Relaxed structures from a DFT study of a free-standing (011) film of 8 cation layers cut from polar orthorhombic (Pca21) HfO2; polar axis c, 1×2 cell, with 1 × (OH⁻ added on the positive face and H⁺ added on the negative face) per 74 Å² cell

They can include metastable forms, forms that only their symmetry keeps from distorting, and reference structures, such as a clean host or a free molecule. Many lattices were held, and may come from another functional. Learned potentials proposed many of the starting structures, and made any amorphous part.

A film (2 H, 32 Hf and 65 O atoms), relaxed in r2SCAN+rVV10:
99
Lattice="5.2247 0 0 0 14.2169 0 0 0 29.8" pbc="T T F"
H 4.699 7.115 7.008
O 5.148 6.671 7.727
O 4.102 1.603 9.452
O 1.39 8.898 9.539
O 4.077 8.874 9.478
O 1.402 1.73 9.571
Hf 0.165 7.24 9.582
Hf 0.231 0.094 9.836
O 1.026 12.41 9.752
O 0.92 5.225 9.931
O 3.705 11.703 9.93
Hf 0.075 3.355 10.034
O 3.563 4.3 9.993
Hf 0.082 10.477 10.042
Hf 2.839 1.682 11.141
O 3.965 6.89 11.082
Hf 2.795 8.73 11.118
O 4.038 14.039 11.244
Hf 2.481 5.317 11.329
Hf 2.531 12.422 11.335
O 1.358 7.221 11.438
O 1.403 0.107 11.491
O 1.66 10.505 11.615
O 1.692 3.341 11.716
O 4.538 2.661 11.766
O 4.437 9.872 11.75
O 3.88 5.084 12.957
Hf 5.056 6.999 13.047
O 3.824 12.193 12.993
O 1.287 5.401 13.223
O 3.279 8.101 13.243
O 1.237 12.492 13.233
Hf 5.041 14.125 13.17
O 3.259 1.014 13.29
Hf 0.206 3.586 13.363
Hf 0.176 10.678 13.358
O 0.728 8.67 13.767
O 0.705 1.562 13.853
O 4.036 3.333 14.834
O 4.022 10.422 14.827
Hf 2.831 5.212 14.863
Hf 2.779 12.295 14.874
Hf 2.474 1.738 15.011
O 4.574 6.404 15.024
Hf 2.469 8.804 14.988
O 1.439 10.698 15.05
O 1.455 3.621 15.055
O 4.542 13.471 15.064
O 1.937 6.866 15.576
O 1.919 13.973 15.564
O 3.838 1.529 16.582
O 3.83 8.644 16.592
O 1.229 1.813 16.829
Hf 5.055 3.392 16.777
O 3.321 4.608 16.837
Hf 0.163 7.076 16.819
O 1.216 8.922 16.827
Hf 5.047 10.491 16.758
O 3.296 11.695 16.837
Hf 0.174 14.195 16.791
O 0.702 5.104 17.315
O 0.703 12.211 17.312
O 3.997 13.935 18.322
Hf 2.767 1.65 18.438
O 4.008 6.855 18.368
Hf 2.77 8.732 18.439
Hf 2.43 5.285 18.548
Hf 2.424 12.354 18.543
O 1.381 0.022 18.619
O 1.405 7.141 18.611
O 4.52 2.787 18.684
O 4.505 9.977 18.684
O 1.855 3.304 19.099
O 1.872 10.421 19.13
O 3.821 5.002 20.06
O 3.801 12.218 20.149
Hf 5.052 14.034 20.153
Hf 5.027 6.872 20.32
O 3.304 0.987 20.361
O 1.275 5.363 20.413
O 3.318 8.168 20.377
O 1.214 12.468 20.419
Hf 0.116 3.524 20.58
Hf 0.083 10.613 20.558
O 0.704 1.503 20.859
O 0.688 8.645 20.883
Hf 2.767 5.183 21.918
Hf 2.697 12.248 21.913
Hf 2.393 1.685 21.977
O 3.878 3.189 21.98
Hf 2.375 8.797 21.988
O 3.854 10.39 21.997
O 4.54 6.147 22.074
O 1.44 3.525 22.226
O 4.591 13.39 22.153
O 1.404 10.699 22.254
O 2.149 6.985 22.71
O 2.085 14.035 22.737
H 0.073 13.576 22.792

A film (2 H, 32 Hf and 65 O atoms), relaxed in r2SCAN+rVV10:
99
Lattice="5.2247 0 0 0 14.2169 0 0 0 29.7" pbc="T T F"
H 0.32 6.111 7.011
O 5.178 6.765 7.602
O 4.083 1.602 9.355
O 1.379 8.912 9.439
O 4.061 8.882 9.384
O 1.382 1.724 9.467
Hf 0.156 7.256 9.471
O 1.018 12.411 9.646
Hf 0.21 0.085 9.736
O 0.906 5.213 9.81
O 3.697 11.725 9.823
Hf 0.059 3.345 9.947
O 3.547 4.296 9.885
Hf 0.065 10.482 9.935
Hf 2.818 1.677 11.042
O 3.938 6.886 10.97
Hf 2.778 8.732 11.012
O 4.021 14.042 11.148
Hf 2.461 5.315 11.216
Hf 2.516 12.421 11.231
O 1.326 7.216 11.313
O 1.383 0.104 11.391
O 1.641 10.51 11.513
O 1.666 3.338 11.61
O 4.413 9.884 11.646
O 4.509 2.661 11.675
O 3.857 5.083 12.851
Hf 5.031 6.997 12.936
O 3.804 12.196 12.894
O 1.267 5.404 13.114
O 3.255 8.098 13.134
O 1.217 12.494 13.135
Hf 5.021 14.124 13.073
O 3.236 1.011 13.192
Hf 0.184 3.588 13.264
Hf 0.156 10.679 13.253
O 0.707 8.668 13.655
O 0.683 1.564 13.753
O 4.014 3.335 14.733
O 4.001 10.42 14.722
Hf 2.81 5.213 14.757
Hf 2.757 12.295 14.772
Hf 2.452 1.739 14.91
O 4.552 6.405 14.917
Hf 2.447 8.803 14.881
O 1.418 10.695 14.946
O 1.434 3.624 14.953
O 4.52 13.47 14.965
O 1.914 6.866 15.47
O 1.897 13.973 15.464
O 3.816 1.529 16.481
O 3.807 8.643 16.487
O 1.207 1.814 16.728
Hf 5.033 3.393 16.677
O 3.298 4.61 16.733
Hf 0.14 7.076 16.714
O 1.194 8.921 16.721
Hf 5.025 10.491 16.653
O 3.274 11.693 16.735
Hf 0.152 14.196 16.69
O 0.679 5.105 17.213
O 0.681 12.21 17.21
O 3.975 13.935 18.22
Hf 2.745 1.65 18.336
O 3.986 6.855 18.264
Hf 2.748 8.732 18.335
Hf 2.407 5.285 18.445
Hf 2.402 12.353 18.44
O 1.36 0.021 18.516
O 1.382 7.141 18.507
O 4.497 2.787 18.583
O 4.484 9.975 18.58
O 1.833 3.304 18.995
O 1.851 10.42 19.028
O 3.798 5.002 19.957
O 3.78 12.217 20.046
Hf 5.03 14.033 20.051
Hf 5.004 6.872 20.215
O 3.282 0.986 20.259
O 1.253 5.363 20.31
O 3.295 8.166 20.274
O 1.193 12.467 20.316
Hf 0.094 3.525 20.479
Hf 0.062 10.612 20.454
O 0.681 1.503 20.757
O 0.666 8.644 20.781
Hf 2.745 5.183 21.816
Hf 2.676 12.246 21.811
Hf 2.37 1.684 21.875
O 3.855 3.189 21.877
Hf 2.353 8.796 21.885
O 3.833 10.389 21.895
O 4.518 6.145 21.97
O 1.417 3.525 22.124
O 4.571 13.388 22.051
O 1.383 10.698 22.15
O 2.129 6.985 22.609
O 2.063 14.034 22.634
H 0.052 13.574 22.689

A film (2 H, 32 Hf and 65 O atoms), relaxed in r2SCAN+rVV10:
99
Lattice="5.2247 0 0 0 14.2169 0 0 0 29.9" pbc="T T F"
H 4.704 7.128 7.011
O 5.15 6.683 7.731
O 4.093 1.604 9.467
O 1.386 8.907 9.547
O 4.073 8.883 9.489
O 1.393 1.731 9.585
Hf 0.161 7.249 9.588
O 1.025 12.414 9.766
Hf 0.223 0.094 9.853
O 0.91 5.231 9.939
O 3.704 11.717 9.945
Hf 0.067 3.358 10.045
O 3.556 4.305 9.999
Hf 0.078 10.486 10.054
O 3.958 6.897 11.087
Hf 2.79 8.738 11.127
Hf 2.831 1.683 11.154
Hf 2.474 5.322 11.333
O 4.035 14.045 11.265
O 1.351 7.229 11.445
Hf 2.527 12.429 11.352
O 1.398 0.109 11.506
O 1.654 10.512 11.628
O 1.683 3.346 11.722
O 4.527 2.667 11.777
O 4.429 9.883 11.762
O 3.873 5.09 12.96
O 3.817 12.2 13.013
Hf 5.05 7.005 13.053
O 1.281 5.406 13.227
O 3.273 8.106 13.25
O 1.232 12.498 13.249
Hf 5.034 14.127 13.194
O 3.25 1.015 13.307
Hf 0.198 3.592 13.369
Hf 0.169 10.686 13.37
O 0.72 8.677 13.777
O 0.698 1.57 13.86
O 4.024 3.336 14.837
O 4.014 10.431 14.841
Hf 2.823 5.216 14.863
Hf 2.774 12.307 14.897
Hf 2.46 1.74 15.023
O 4.57 6.401 15.028
Hf 2.464 8.814 14.993
O 1.444 3.628 15.064
O 1.431 10.707 15.064
O 4.535 13.478 15.09
O 1.932 6.872 15.577
O 1.904 13.979 15.589
O 3.829 1.532 16.592
O 3.83 8.642 16.587
O 1.216 1.823 16.84
Hf 5.046 3.402 16.774
O 3.31 4.611 16.838
Hf 0.163 7.083 16.816
O 1.221 8.928 16.831
Hf 5.045 10.493 16.766
Hf 0.158 14.202 16.838
O 3.293 11.703 16.861
O 0.696 5.109 17.323
O 0.691 12.212 17.338
Hf 2.752 1.653 18.435
O 4.003 6.855 18.362
Hf 2.776 8.736 18.441
O 3.98 13.958 18.376
Hf 2.429 5.29 18.549
O 1.375 0.035 18.633
O 1.404 7.143 18.609
Hf 2.411 12.392 18.554
O 4.513 2.805 18.685
O 4.529 9.925 18.682
O 1.846 3.314 19.11
O 1.879 10.433 19.141
O 3.826 5.006 20.064
O 3.849 12.138 20.093
Hf 5.031 6.88 20.304
Hf 4.996 14.033 20.276
O 3.281 1.063 20.37
O 1.279 5.371 20.42
O 3.321 8.158 20.378
Hf 0.156 10.601 20.534
O 1.252 12.5 20.48
Hf 0.126 3.53 20.552
O 0.716 1.517 20.902
O 0.716 8.626 20.878
Hf 2.783 5.213 21.923
Hf 2.827 12.184 21.881
Hf 2.423 1.757 21.992
O 3.9 3.219 22.002
Hf 2.394 8.782 22.001
O 3.899 10.381 21.989
O 4.544 6.18 22.073
O 4.388 13.505 22.145
O 1.462 3.539 22.224
O 1.441 10.651 22.251
O 2.148 6.979 22.745
O 1.897 14.042 22.83
H 0.922 13.912 22.889
